Relaxed point defects in HfSn3O8 (P2/c)

Each is one defect in a periodic cell, named by the atoms that it adds and removes. Nearby atoms may have rearranged, and its site needn't be the most stable one. Unless it was free, the lattice is the bulk crystal's, which may come from another functional.

O in place of one Sn atom (Hf8O65Sn23, charge -3, atomic moments summing to 0.9 μB), loosely relaxed in r2SCAN:
96
Lattice="-9.5598 -5.7403 -0.0621 9.5598 -5.7403 0.0621 0.0316 -5.7403 10.4752" pbc="T T T"
O 3.637 -9.298 0.322
O -1.389 -9.254 0.413
O -5.859 -6.4 0.394
O -1.115 -6.353 0.407
O 3.72 -6.268 0.375
O -1.3 -3.485 0.373
O 8.457 -6.371 0.481
O 3.492 -3.511 0.464
O 2.867 -7.032 1.129
Hf 0.056 -10.419 1.302
Sn -7.156 -7.658 1.287
Sn 7.173 -7.671 1.343
Sn -2.412 -7.632 1.27
Sn -4.804 -4.757 1.29
Hf 0.023 -4.819 1.363
Sn 4.821 -4.755 1.371
O -8.489 -6.384 2.115
O -3.51 -9.192 2.196
O 5.879 -6.351 2.221
O -3.69 -6.347 2.176
O -3.444 -3.51 2.158
O 1.31 -3.47 2.238
O 1.197 -9.31 2.339
O 0.973 -6.244 2.291
O -1.111 -10.874 3.015
O -6.05 -8.013 3
O -1.349 -7.979 3.01
O 3.659 -10.929 3.057
O 8.254 -7.966 3.092
O -1.143 -5.095 3.072
O 3.723 -5.101 3.079
O 3.71 -8.157 3.176
Hf 0.028 -12.416 3.907
Sn -2.391 -9.575 3.891
Sn 2.426 -9.484 3.882
Sn -4.783 -6.695 3.894
Hf 0.038 -6.737 3.878
Sn 4.756 -6.726 3.948
Sn -2.407 -3.801 3.916
Sn 2.4 -3.841 3.953
O -3.67 -10.885 4.792
O 1.114 -10.845 4.818
O -8.23 -7.976 4.765
O -3.491 -7.999 4.793
O -3.697 -5.119 4.794
O 1.096 -5.109 4.841
O 1.319 -7.974 4.896
O 6.099 -7.977 4.887
O -1.058 -12.108 5.647
O -1.296 -9.255 5.618
O -6.022 -9.224 5.585
O 3.708 -12.128 5.701
O 3.466 -9.266 5.734
O 8.266 -9.245 5.717
O -1.083 -6.363 5.663
O 3.686 -6.351 5.701
Sn -2.374 -13.391 6.52
Sn -4.774 -10.534 6.512
Hf 0.047 -10.516 6.537
Sn -2.365 -7.672 6.498
Sn 2.406 -13.436 6.576
Sn 4.777 -10.528 6.572
Sn 2.42 -7.673 6.596
Hf 0.023 -4.792 6.557
O -8.16 -9.322 7.335
O -3.669 -12.094 7.408
O 1.105 -12.125 7.422
O -3.489 -9.222 7.413
O -3.638 -6.346 7.385
O 1.33 -9.252 7.501
O 6.071 -9.239 7.473
O 1.083 -6.406 7.457
O -1.33 -13.711 8.246
O -5.867 -10.878 8.224
O -1.074 -10.845 8.224
O -1.294 -7.986 8.237
O 3.52 -13.731 8.278
O 3.715 -10.887 8.309
O 3.526 -8.004 8.319
O 8.498 -10.853 8.361
Sn 4.846 -12.486 9.134
Sn -4.761 -12.41 9.139
Sn -2.361 -9.587 9.137
Hf 0.057 -12.488 9.198
Sn 2.434 -9.58 9.215
Sn 7.173 -9.558 9.195
Sn -7.124 -9.533 9.221
Hf 0.021 -6.727 9.207
O 1.104 -13.914 9.857
O -3.505 -13.749 10.036
O -8.429 -10.925 10.009
O -3.604 -10.917 10.042
O -3.443 -7.988 10.012
O 1.115 -10.858 10.056
O 5.884 -10.88 10.08
O 1.35 -8.003 10.092

Hf in place of one O atom (Hf9O63Sn24, charge +2), loosely relaxed in r2SCAN:
96
Lattice="-9.5598 -5.7403 -0.0621 9.5598 -5.7403 0.0621 0.0316 -5.7403 10.4752" pbc="T T T"
O 3.552 -9.455 0.329
O -1.315 -3.444 0.25
O -1.293 -9.229 0.376
O -5.811 -6.431 0.353
O -1.101 -6.294 0.448
O 3.388 -3.52 0.445
O 8.49 -6.376 0.481
Sn 2.588 -7.953 1.241
Sn 5.221 -4.858 1.151
Hf 0.017 -10.506 1.285
Sn -2.369 -7.669 1.271
Sn 7.189 -7.698 1.309
Sn -7.156 -7.606 1.259
Hf 2.521 -5.232 1.33
Sn -4.713 -4.89 1.27
Hf -0.37 -4.661 1.495
O -8.483 -6.403 2.145
O -3.423 -3.567 2.127
O 1.38 -9.296 2.23
O -3.43 -9.234 2.178
O -3.664 -6.421 2.19
O 0.936 -6.201 2.229
O 1.37 -3.645 2.174
O 5.99 -6.423 2.298
O -1.162 -2.448 2.894
O -1.078 -10.899 3.013
O -6.091 -8.021 3.002
O -1.247 -8.033 2.98
O -5.867 -5.202 2.968
O 3.63 -8.14 3.127
O -1.248 -5.201 3.149
O 3.568 -5.158 3.086
Hf -0.009 -12.472 3.917
Sn -2.351 -9.581 3.905
Sn -4.786 -6.724 3.915
Sn -2.471 -3.815 3.948
Sn 2.457 -9.623 3.992
Hf 0.011 -6.768 3.952
Sn 4.782 -6.713 3.951
Sn 2.42 -3.755 4.095
O -3.701 -10.856 4.737
O 1.094 -10.883 4.815
O -8.246 -7.956 4.822
O -3.463 -8 4.761
O 1.36 -7.998 4.814
O 6.112 -7.951 4.839
O -3.713 -5.135 4.813
O 1.097 -5.113 4.794
O -1.071 -12.085 5.634
O -1.285 -9.232 5.622
O 3.697 -6.318 5.647
O 3.671 -12.055 5.688
O -5.992 -9.158 5.659
O 3.513 -9.224 5.722
O 8.269 -9.208 5.674
O -1.056 -6.368 5.655
Sn -2.364 -13.37 6.499
Sn -4.743 -10.528 6.487
Hf 0.015 -10.508 6.541
Sn -2.392 -7.643 6.481
Sn 2.424 -7.612 6.536
Hf 0.023 -4.756 6.506
Sn 2.431 -13.344 6.627
Sn 4.8 -10.505 6.602
O -8.189 -9.247 7.323
O -3.62 -12.064 7.389
O -3.499 -9.208 7.375
O 1.304 -9.187 7.424
O 6.112 -9.193 7.448
O -3.69 -6.36 7.365
O 1.121 -6.352 7.426
O 1.128 -12.062 7.496
O -1.247 -13.652 8.227
O -5.827 -10.907 8.193
O -1.343 -7.957 8.221
O 3.548 -7.974 8.247
O -1.005 -10.827 8.299
O 8.569 -10.827 8.299
O 3.505 -13.713 8.355
O 3.728 -10.832 8.368
Sn -7.158 -9.654 9.048
Sn -4.704 -12.454 9.098
Sn -2.414 -9.574 9.059
Sn 2.399 -9.454 9.094
Sn 7.294 -9.5 9.112
Hf -0.004 -6.722 9.132
Hf 0.065 -12.454 9.213
Sn 4.853 -12.431 9.163
O 6.199 -10.969 9.902
O 1.255 -13.881 9.99
O -3.471 -13.804 10.036
O -8.433 -10.919 10.001
O -3.589 -10.933 10.011
O -3.53 -8.03 10.055
O 1.325 -7.968 10.064
O 1.253 -10.86 10.189

Hf in place of one O atom (Hf9O63Sn24, charge +4), loosely relaxed in r2SCAN:
96
Lattice="-9.5598 -5.7403 -0.0621 9.5598 -5.7403 0.0621 0.0316 -5.7403 10.4752" pbc="T T T"
O -1.401 -3.52 0.328
O 8.427 -6.546 0.361
O -5.87 -6.341 0.422
O 3.799 -6.202 0.374
O 3.587 -3.453 0.411
O -1.233 -9.366 0.464
O -0.953 -6.475 0.527
O 3.387 -9.065 0.555
Hf 0.13 -8.146 1.186
Sn -7.071 -7.732 1.3
Sn 7.063 -7.702 1.321
Sn -2.683 -7.474 1.283
Sn -4.898 -4.669 1.289
Sn 4.896 -4.73 1.296
Hf -0.065 -4.556 1.252
Hf -0.001 -11.057 1.352
Sn 2.661 -7.085 1.702
O 1.136 -9.456 2.24
O -3.457 -9.16 2.172
O 5.897 -6.325 2.239
O 1.411 -3.64 2.221
O -3.514 -3.485 2.198
O -8.462 -6.612 2.272
O -3.74 -6.184 2.261
O -1.2 -7.898 2.829
O 3.61 -5.286 2.949
O -5.99 -8.07 3.018
O 8.302 -8.08 2.981
O -0.982 -5.172 2.995
O -1.134 -10.978 3.052
O 3.594 -10.905 3.057
O 3.635 -8.075 3.162
Sn -2.372 -9.588 3.864
Sn -4.826 -6.664 3.941
Sn -2.378 -3.845 3.891
Sn 2.381 -9.593 3.964
Sn 4.881 -6.7 4.01
Sn 2.457 -3.866 3.988
Hf -0.051 -12.599 4.094
Hf -0.132 -6.678 4.203
O -3.407 -7.931 4.69
O 1.042 -10.883 4.8
O -3.696 -10.815 4.776
O -8.209 -8.054 4.844
O 1.325 -7.973 4.788
O 1.081 -5.157 4.805
O -3.679 -5.1 4.797
O 6.136 -7.99 4.873
O -1.224 -9.066 5.49
O -6.01 -9.222 5.612
O 8.346 -9.138 5.631
O 3.699 -12.063 5.709
O -1.114 -12.035 5.723
O 3.476 -9.231 5.687
O 3.701 -6.326 5.66
O -1.163 -6.249 5.752
Sn -4.792 -10.54 6.534
Hf 0.016 -10.372 6.474
Sn -2.467 -7.641 6.497
Sn -2.403 -13.378 6.552
Sn 2.481 -13.393 6.607
Sn 4.804 -10.47 6.581
Sn 2.453 -7.647 6.554
Hf 0.073 -4.627 6.6
O -3.673 -12.062 7.44
O 1.148 -12.016 7.354
O -3.508 -9.216 7.354
O -3.661 -6.304 7.393
O 1.119 -6.339 7.359
O -8.17 -9.197 7.455
O 1.295 -9.158 7.498
O 6.124 -9.216 7.483
O -1.089 -10.786 8.223
O -1.333 -7.995 8.188
O -1.258 -13.707 8.259
O -5.849 -10.819 8.292
O 3.72 -10.832 8.295
O 8.582 -10.839 8.341
O 3.516 -7.964 8.299
O 3.506 -13.691 8.354
Hf 0.052 -12.298 8.952
Hf 0.068 -6.797 9.037
Sn -4.788 -12.403 9.145
Sn -2.472 -9.554 9.082
Sn 4.839 -12.396 9.154
Sn 7.25 -9.569 9.177
Sn -7.119 -9.525 9.229
Sn 2.454 -9.545 9.198
O -3.433 -13.725 10.007
O 1.16 -13.709 9.971
O -8.44 -10.91 10.036
O -3.546 -8.027 10.015
O -3.638 -10.901 10.106
O 6.019 -10.865 10.08
O 1.097 -10.837 10.091
O 1.322 -8.028 10.149

Hf in place of one O atom (Hf9O63Sn24, charge +6), loosely relaxed in r2SCAN:
96
Lattice="-9.5598 -5.7403 -0.0621 9.5598 -5.7403 0.0621 0.0316 -5.7403 10.4752" pbc="T T T"
O 3.321 -4.676 0.212
O -1.301 -9.151 0.3
O -5.872 -6.344 0.393
O -1.191 -3.483 0.363
O 3.466 -9.192 0.506
O -1.102 -6.345 0.456
O 8.416 -6.35 0.5
Sn -2.431 -7.654 1.295
Sn -4.74 -4.786 1.333
Sn 4.962 -4.826 1.335
Hf 0.072 -4.708 1.344
Hf -0.171 -10.507 1.388
Sn 7.237 -7.735 1.417
Sn -7.205 -7.4 1.474
Sn 2.27 -7.893 1.58
O 5.796 -6.486 2.141
O -3.431 -9.268 2.161
O -3.667 -6.365 2.206
O 1.16 -6.353 2.161
O -3.435 -3.541 2.216
O 1.442 -3.455 2.164
O 0.974 -12.021 2.322
O 1.205 -9.345 2.371
O -5.966 -8.048 2.956
O -1.283 -8.019 3.001
O -5.94 -5.225 2.976
O 3.752 -5.183 2.988
O -1 -5.106 3.014
O -1.166 -10.934 3.116
O 3.527 -8.086 3.111
O 8.311 -8.05 3.102
Sn -2.383 -9.574 3.931
Sn -4.737 -6.72 3.916
Hf 0.03 -6.713 3.903
Sn -2.356 -3.872 3.919
Sn 2.49 -3.878 3.917
Hf -0.044 -12.51 4.038
Sn 4.793 -6.712 3.968
Sn 2.409 -9.674 4.053
O -3.695 -5.118 4.745
O -3.635 -10.889 4.815
O -8.213 -8.048 4.772
O -3.442 -8.019 4.8
O 1.308 -8.007 4.817
O 6.074 -8.007 4.831
O 1.167 -5.123 4.819
O 1.126 -10.943 4.946
O -5.98 -9.198 5.608
O -0.969 -6.308 5.632
O 3.71 -12.074 5.688
O -1.263 -9.271 5.687
O 3.473 -9.156 5.696
O 8.267 -9.213 5.701
O 3.718 -6.285 5.674
O -1.005 -12.127 5.798
Sn -2.236 -7.633 6.399
Sn -2.455 -13.384 6.481
Sn 2.456 -13.425 6.491
Sn -4.714 -10.491 6.52
Sn 4.79 -10.433 6.491
Sn 2.379 -7.533 6.496
Hf 0.08 -4.683 6.521
Hf 0.054 -10.489 6.583
O -3.505 -6.209 7.154
O -3.61 -12.005 7.445
O -8.129 -9.152 7.494
O 6.009 -9.177 7.478
O -3.524 -9.052 7.543
O 1.19 -9.035 7.511
O 1.127 -6.269 7.491
O 1.305 -12.121 7.694
O 3.56 -10.633 8.128
O -1.396 -13.759 8.214
O -1.065 -10.921 8.278
O -5.755 -10.758 8.292
O 8.529 -10.8 8.327
O 3.52 -7.815 8.254
O -1.542 -7.792 8.385
O 3.674 -13.457 8.476
Sn 5.634 -12.866 8.859
Sn -4.701 -12.392 9.147
Sn 2.37 -9.164 9.148
Hf -0.251 -12.554 9.209
Sn -2.315 -9.679 9.206
Sn -7.118 -9.643 9.204
Sn 7.109 -9.6 9.159
Hf 0 -6.603 9.176
Hf 2.67 -11.893 9.321
O 1.043 -10.812 9.91
O 5.907 -11.113 9.971
O -3.626 -13.879 10.098
O 1.516 -13.502 10.108
O -3.579 -10.966 10.115
O -8.506 -10.781 10.094
O 1.407 -7.828 10.241
O -3.518 -8.286 10.269

Hf in place of one O atom (Hf9O63Sn24, charge +3, atomic moments summing to 0.8 μB), loosely relaxed in r2SCAN:
96
Lattice="-9.5598 -5.7403 -0.0621 9.5598 -5.7403 0.0621 0.0316 -5.7403 10.4752" pbc="T T T"
O -1.322 -3.424 0.243
O 3.566 -9.472 0.31
O -1.323 -9.25 0.39
O -5.793 -6.458 0.362
O -1.088 -6.282 0.445
O 8.479 -6.367 0.467
O 3.45 -3.614 0.475
Sn 2.616 -7.982 1.229
Sn 5.204 -4.722 1.222
Hf 0.018 -10.51 1.287
Sn 7.168 -7.673 1.295
Sn -7.149 -7.6 1.277
Sn -2.345 -7.647 1.276
Hf 2.444 -5.263 1.321
Sn -4.702 -4.896 1.268
Hf -0.394 -4.636 1.481
O -8.492 -6.404 2.144
O -3.431 -3.546 2.121
O 1.392 -9.3 2.222
O -3.436 -9.153 2.243
O -3.641 -6.4 2.201
O 5.908 -6.387 2.221
O 0.945 -6.218 2.218
O 1.366 -3.642 2.166
O -1.183 -2.429 2.88
O -1.095 -10.902 3.01
O -6.076 -8.026 2.994
O -1.224 -8.032 2.981
O -5.863 -5.204 2.965
O 3.625 -5.124 2.999
O 3.615 -8.12 3.112
O -1.235 -5.188 3.146
Hf -0.016 -12.475 3.921
Sn -2.327 -9.569 3.933
Sn -4.771 -6.72 3.918
Sn 4.786 -6.708 3.939
Sn -2.471 -3.807 3.943
Sn 2.457 -9.625 3.991
Hf 0.01 -6.767 3.968
Sn 2.425 -3.757 4.084
O -3.699 -10.85 4.724
O 1.091 -10.883 4.811
O -8.242 -7.958 4.809
O -3.449 -7.991 4.776
O 1.361 -7.998 4.814
O 6.116 -7.939 4.829
O -3.709 -5.127 4.812
O 1.104 -5.11 4.792
O -1.069 -12.085 5.642
O -5.993 -9.164 5.648
O -1.27 -9.221 5.64
O 3.688 -6.304 5.621
O 3.681 -12.06 5.69
O 3.517 -9.219 5.716
O 8.268 -9.208 5.675
O -1.051 -6.364 5.656
Sn -2.361 -13.378 6.504
Sn -4.741 -10.531 6.482
Hf 0.024 -10.512 6.545
Sn -2.384 -7.636 6.493
Sn 2.429 -7.606 6.532
Hf 0.017 -4.755 6.515
Sn 2.426 -13.348 6.614
Sn 4.8 -10.504 6.597
O -8.204 -9.241 7.328
O -3.619 -12.068 7.386
O -3.503 -9.204 7.376
O 1.308 -9.182 7.427
O -3.669 -6.341 7.378
O 1.122 -6.35 7.432
O 1.131 -12.068 7.498
O 6.107 -9.198 7.462
O -1.26 -13.673 8.248
O -5.826 -10.922 8.186
O -1.336 -7.965 8.226
O 3.559 -7.987 8.246
O 3.497 -13.735 8.338
O -1.002 -10.84 8.302
O 8.549 -10.849 8.313
O 3.721 -10.86 8.365
Sn -7.161 -9.67 9.037
Sn -4.696 -12.462 9.097
Sn 4.847 -12.47 9.131
Sn -2.412 -9.585 9.052
Sn 2.416 -9.47 9.082
Sn 7.269 -9.532 9.13
Hf 0.011 -6.742 9.141
Hf 0.06 -12.472 9.2
O 1.276 -13.877 10.017
O 6.073 -10.957 9.965
O -8.433 -10.926 10.001
O -3.578 -10.947 10.012
O -3.537 -8.034 10.044
O -3.487 -13.829 10.066
O 1.374 -7.987 10.083
O 1.243 -10.847 10.178

Hf in place of one O atom (Hf9O63Sn24, charge +5, atomic moments summing to 0.7 μB), loosely relaxed in r2SCAN:
96
Lattice="-9.5598 -5.7403 -0.0621 9.5598 -5.7403 0.0621 0.0316 -5.7403 10.4752" pbc="T T T"
O 3.752 -6.192 0.32
O -1.416 -3.491 0.313
O 8.436 -6.523 0.366
O -5.838 -6.375 0.427
O 3.576 -3.459 0.409
O -1.204 -9.353 0.455
O 3.482 -9.18 0.47
O -0.962 -6.465 0.545
Hf 0.05 -8.124 1.239
Hf 0.025 -11.054 1.338
Sn -7.069 -7.738 1.31
Sn 7.059 -7.685 1.311
Sn -2.719 -7.492 1.268
Sn -4.835 -4.757 1.307
Sn 4.846 -4.738 1.323
Hf -0.083 -4.499 1.263
Sn 2.839 -7.498 1.413
O 1.212 -9.382 2.211
O -3.443 -9.181 2.159
O 5.844 -6.353 2.214
O 1.404 -3.62 2.24
O -3.518 -3.487 2.183
O -8.442 -6.587 2.279
O -3.704 -6.2 2.303
O -1.21 -7.89 2.862
O -1.109 -10.946 3.034
O -5.985 -8.066 3.024
O 8.307 -8.079 2.959
O -0.965 -5.168 3.002
O 3.624 -5.247 2.981
O 3.603 -10.903 3.058
O 3.604 -8.09 3.142
Sn -2.374 -9.587 3.87
Sn -2.389 -3.828 3.887
Sn 2.378 -9.608 3.993
Sn -4.834 -6.673 3.962
Sn 4.841 -6.679 3.998
Sn 2.458 -3.868 4.001
Hf -0.051 -12.597 4.088
Hf -0.155 -6.663 4.252
O -3.421 -7.941 4.704
O 1.035 -10.879 4.81
O -3.685 -10.823 4.775
O 1.321 -7.96 4.783
O -3.686 -5.089 4.792
O 1.066 -5.144 4.833
O -8.213 -8.043 4.851
O 6.122 -7.968 4.854
O -1.219 -9.053 5.494
O -6.029 -9.214 5.64
O 8.336 -9.118 5.624
O -1.111 -12.025 5.719
O 3.687 -12.04 5.714
O 3.475 -9.205 5.685
O 3.69 -6.318 5.66
O -1.187 -6.224 5.785
Sn -2.403 -13.363 6.542
Sn -4.784 -10.536 6.517
Hf 0.006 -10.37 6.488
Sn -2.473 -7.648 6.502
Sn 2.474 -13.371 6.61
Sn 4.799 -10.45 6.571
Sn 2.436 -7.629 6.56
Hf 0.048 -4.605 6.611
O -3.667 -12.055 7.436
O 1.151 -11.998 7.379
O -3.513 -9.217 7.361
O -3.652 -6.284 7.376
O 1.114 -6.311 7.369
O 6.12 -9.199 7.472
O -8.222 -9.139 7.487
O 1.279 -9.14 7.509
O -1.077 -10.802 8.249
O -1.341 -8.004 8.19
O -1.251 -13.709 8.275
O -5.844 -10.837 8.269
O 3.72 -10.821 8.285
O 3.502 -7.967 8.298
O 3.498 -13.691 8.361
O 8.574 -10.84 8.359
Hf 0.058 -12.3 8.97
Hf 0.062 -6.815 9.031
Sn -4.789 -12.419 9.124
Sn 4.857 -12.379 9.12
Sn -2.483 -9.563 9.083
Sn -7.125 -9.568 9.167
Sn 7.226 -9.576 9.164
Sn 2.441 -9.549 9.202
O -3.441 -13.742 9.991
O -8.42 -10.906 10.026
O -3.558 -8.017 10.009
O 1.282 -13.656 10.116
O -3.616 -10.937 10.105
O 6.001 -10.863 10.1
O 1.086 -10.839 10.13
O 1.311 -8.03 10.166

Sn in place of one O atom (Hf8O63Sn25, charge +2), loosely relaxed in r2SCAN:
96
Lattice="-9.5598 -5.7403 -0.0621 9.5598 -5.7403 0.0621 0.0316 -5.7403 10.4752" pbc="T T T"
O -1.351 -3.475 0.286
O 3.534 -9.393 0.361
O -1.308 -9.251 0.396
O -5.828 -6.414 0.36
O -1.093 -6.309 0.425
O 3.411 -3.519 0.407
O 8.475 -6.399 0.466
Sn 5.235 -4.752 1.144
Hf -0.021 -10.569 1.287
Sn 2.434 -8.002 1.322
Sn 7.165 -7.701 1.315
Sn -7.153 -7.639 1.258
Sn -2.347 -7.649 1.286
Sn 2.64 -5.392 1.251
Sn -4.732 -4.87 1.276
Hf -0.29 -4.686 1.447
O -8.499 -6.446 2.146
O 1.437 -3.704 2.149
O -3.471 -3.533 2.148
O -3.42 -9.176 2.219
O -3.656 -6.393 2.187
O 5.934 -6.414 2.248
O 0.933 -6.26 2.233
O 1.321 -9.371 2.283
O -1.185 -2.417 2.904
O -1.099 -10.921 3.025
O -6.077 -8.018 2.997
O -1.237 -8.025 3.001
O -5.874 -5.198 2.978
O 3.562 -8.123 3.126
O -1.214 -5.171 3.113
O 3.599 -5.156 3.116
Hf -0.011 -12.494 3.93
Sn -2.343 -9.579 3.92
Sn -4.774 -6.725 3.907
Sn 4.774 -6.709 3.933
Sn -2.458 -3.814 3.929
Sn 2.452 -9.643 4.022
Hf 0.015 -6.754 3.966
Sn 2.432 -3.778 4.063
O -3.685 -10.861 4.748
O 1.094 -10.904 4.826
O -8.241 -7.98 4.816
O -3.455 -7.997 4.772
O 1.344 -8.012 4.833
O 6.099 -7.953 4.826
O -3.709 -5.124 4.794
O 1.102 -5.112 4.805
O -1.072 -12.083 5.646
O -1.27 -9.228 5.63
O 3.681 -12.053 5.684
O -5.997 -9.164 5.657
O 3.514 -9.216 5.725
O 8.267 -9.193 5.667
O -1.059 -6.341 5.661
O 3.712 -6.325 5.655
Sn -2.381 -13.363 6.49
Sn -4.741 -10.526 6.488
Hf 0.024 -10.511 6.545
Sn -2.365 -7.648 6.475
Sn 2.426 -7.601 6.537
Hf 0.028 -4.728 6.503
Sn 2.439 -13.349 6.614
Sn 4.809 -10.489 6.58
O -3.648 -6.336 7.32
O -3.618 -12.054 7.407
O -8.19 -9.227 7.351
O -3.5 -9.193 7.384
O 1.308 -9.186 7.427
O 6.109 -9.183 7.448
O 1.123 -6.339 7.421
O 1.139 -12.061 7.489
O -1.252 -13.649 8.221
O -5.825 -10.891 8.204
O -1.342 -7.957 8.234
O 3.545 -7.965 8.246
O -1.004 -10.824 8.299
O 8.575 -10.817 8.299
O 3.504 -13.686 8.367
O 3.748 -10.839 8.356
Sn -4.711 -12.453 9.111
Sn 4.916 -12.431 9.088
Sn -7.147 -9.637 9.066
Sn -2.414 -9.58 9.069
Sn 2.404 -9.459 9.095
Sn 7.298 -9.494 9.112
Hf 0.01 -6.715 9.12
Hf 0.065 -12.451 9.195
O 6.189 -10.971 9.892
O 1.254 -13.86 10.021
O -8.437 -10.904 10.005
O -3.605 -10.923 10.02
O -3.546 -8.026 10.049
O -3.475 -13.811 10.057
O 1.314 -7.97 10.065
O 1.216 -10.842 10.182

Sn in place of one O atom (Hf8O63Sn25, charge +4), loosely relaxed in r2SCAN:
96
Lattice="-9.5598 -5.7403 -0.0621 9.5598 -5.7403 0.0621 0.0316 -5.7403 10.4752" pbc="T T T"
O -1.371 -3.47 0.287
O -1.386 -9.304 0.436
O 3.519 -9.338 0.38
O -5.819 -6.426 0.372
O 8.45 -6.41 0.434
O -1.06 -6.318 0.407
O 3.547 -3.669 0.461
Sn 2.579 -5.416 1.191
Hf -0.056 -10.617 1.3
Sn 7.134 -7.685 1.298
Sn -7.14 -7.628 1.284
Sn -2.323 -7.607 1.3
Sn -4.739 -4.844 1.272
Sn 5.253 -4.578 1.285
Sn 2.324 -8.05 1.366
Hf -0.29 -4.68 1.369
O -8.532 -6.479 2.146
O 5.823 -6.354 2.123
O 1.463 -3.755 2.115
O 1.036 -6.422 2.172
O -3.626 -6.337 2.193
O -3.506 -3.482 2.154
O 1.283 -9.436 2.324
O -3.439 -9.038 2.334
O 3.731 -5.064 2.947
O -1.223 -2.383 2.892
O -1.146 -10.936 3.03
O 3.695 -10.918 3.044
O -6.063 -8.005 2.986
O -1.21 -8.011 3.003
O 3.487 -8.043 3.065
O -1.14 -5.159 3.071
Sn -4.744 -6.709 3.906
Sn 4.789 -6.7 3.908
Sn -2.436 -3.817 3.902
Hf -0.033 -12.506 3.953
Sn 2.449 -9.659 4.047
Sn -2.304 -9.554 3.971
Hf 0.028 -6.75 3.989
Sn 2.455 -3.781 4.036
O -3.685 -10.852 4.723
O 1.086 -10.92 4.832
O -8.239 -7.999 4.794
O -3.436 -7.976 4.801
O 1.351 -8.018 4.836
O 6.099 -7.948 4.802
O -3.677 -5.12 4.795
O 1.128 -5.112 4.786
O -6 -9.177 5.637
O 3.695 -6.299 5.6
O -1.078 -12.086 5.67
O 3.702 -12.059 5.682
O -1.246 -9.207 5.66
O 3.54 -9.2 5.71
O 8.269 -9.198 5.659
O -1.036 -6.339 5.659
Sn -2.388 -13.382 6.494
Sn -4.736 -10.529 6.478
Sn -2.35 -7.628 6.498
Sn 2.442 -7.59 6.533
Hf 0.031 -4.721 6.516
Sn 2.435 -13.359 6.587
Hf 0.035 -10.508 6.551
Sn 4.819 -10.495 6.57
O -3.624 -12.064 7.4
O -8.215 -9.207 7.381
O -3.504 -9.184 7.379
O 1.322 -9.175 7.425
O -3.61 -6.301 7.36
O 1.134 -6.328 7.425
O 1.147 -12.069 7.48
O 6.098 -9.198 7.474
O -5.822 -10.899 8.202
O -1.32 -7.971 8.246
O -1.28 -13.693 8.252
O 3.488 -13.716 8.343
O 3.733 -10.883 8.344
O -1.002 -10.845 8.306
O 8.543 -10.847 8.317
O 3.568 -7.98 8.25
Sn -4.701 -12.452 9.115
Hf 0.046 -12.474 9.141
Sn 4.89 -12.486 9.052
Sn -7.141 -9.644 9.071
Sn -2.417 -9.588 9.051
Sn 2.439 -9.483 9.066
Sn 7.244 -9.547 9.146
Hf 0.044 -6.736 9.12
O -8.445 -10.896 10.015
O -3.608 -10.918 10.024
O 5.959 -10.949 10.014
O -3.553 -8.027 10.028
O -3.496 -13.831 10.106
O 1.293 -13.813 10.089
O 1.202 -10.816 10.148
O 1.405 -8 10.088

Sn in place of one O atom (Hf8O63Sn25, charge +6), loosely relaxed in r2SCAN:
96
Lattice="-9.5598 -5.7403 -0.0621 9.5598 -5.7403 0.0621 0.0316 -5.7403 10.4752" pbc="T T T"
O -1.383 -3.321 0.131
O 3.461 -9.443 0.303
O -5.81 -6.458 0.309
O -1.213 -9.175 0.351
O 8.421 -6.339 0.428
O 3.546 -6.574 0.49
O -1.093 -6.223 0.467
O 3.474 -3.712 0.485
Sn -4.711 -4.937 1.233
Hf -0.053 -10.582 1.329
Sn -7.148 -7.577 1.278
Sn -2.311 -7.63 1.293
Sn 7.089 -7.636 1.256
Sn 2.321 -5.199 1.304
Sn 5.161 -4.665 1.295
Hf -0.488 -4.463 1.39
Sn 2.627 -8.122 1.505
O 1.238 -6.676 2.091
O -8.547 -6.471 2.149
O -3.414 -3.596 2.058
O -3.642 -6.404 2.196
O 5.851 -6.363 2.191
O 1.303 -3.689 2.197
O 1.373 -9.448 2.288
O -3.399 -9.126 2.252
O -1.185 -2.52 2.76
O -5.878 -5.236 2.936
O 3.652 -5.113 2.898
O -1.149 -10.971 3.028
O -6.091 -8.053 2.974
O -1.185 -8.063 2.973
O -1.129 -5.231 3.077
O 3.665 -8.184 3.164
Hf -0.079 -12.575 3.926
Sn -2.322 -9.569 3.934
Sn -4.786 -6.74 3.913
Sn 4.822 -6.719 3.943
Sn -2.462 -3.897 3.893
Hf 0.043 -6.806 3.96
Sn 2.466 -9.75 4.081
Sn 2.445 -3.772 4.099
O -3.712 -10.849 4.682
O 1.056 -10.971 4.803
O 1.362 -8.079 4.819
O -8.278 -8.016 4.833
O -3.471 -8.004 4.761
O 6.156 -7.979 4.756
O -3.709 -5.168 4.815
O 1.139 -5.167 4.754
O -1.086 -12.11 5.65
O -1.305 -9.206 5.639
O 8.278 -9.236 5.616
O -1.025 -6.393 5.624
O 3.684 -6.323 5.58
O 3.63 -12.076 5.68
O -6.046 -9.194 5.708
O 3.522 -9.242 5.74
Sn -4.718 -10.562 6.434
Sn -2.379 -13.442 6.469
Hf 0.009 -10.476 6.456
Sn -2.428 -7.598 6.466
Sn 2.427 -7.61 6.528
Hf 0.011 -4.773 6.493
Sn 2.356 -13.345 6.641
Sn 4.792 -10.536 6.611
O -3.612 -12.108 7.342
O -3.593 -9.161 7.335
O -8.294 -9.223 7.431
O 1.255 -9.167 7.429
O -3.733 -6.363 7.41
O 1.061 -12.036 7.533
O 6.102 -9.232 7.475
O 1.149 -6.322 7.456
O -5.769 -11.01 8.135
O -1.142 -10.767 8.228
O 3.552 -8.016 8.241
O -1.391 -7.934 8.194
O -1.31 -13.671 8.258
O 3.647 -10.886 8.34
O 8.513 -10.869 8.283
O 3.273 -13.722 8.465
Sn -7.098 -9.851 8.953
Sn -2.557 -9.487 9.015
Sn -4.648 -12.535 9.065
Sn 4.721 -12.466 9.149
Hf -0.228 -12.225 9.066
Sn 2.387 -9.477 9.059
Hf -0.03 -6.76 9.116
Sn 7.245 -9.577 9.162
O -3.611 -10.94 9.968
O 5.94 -10.946 10.029
O -8.481 -10.833 10
O -3.645 -8.02 10.036
O -3.473 -13.853 10.101
O 1.38 -7.981 10.104
O 1.091 -10.781 10.188
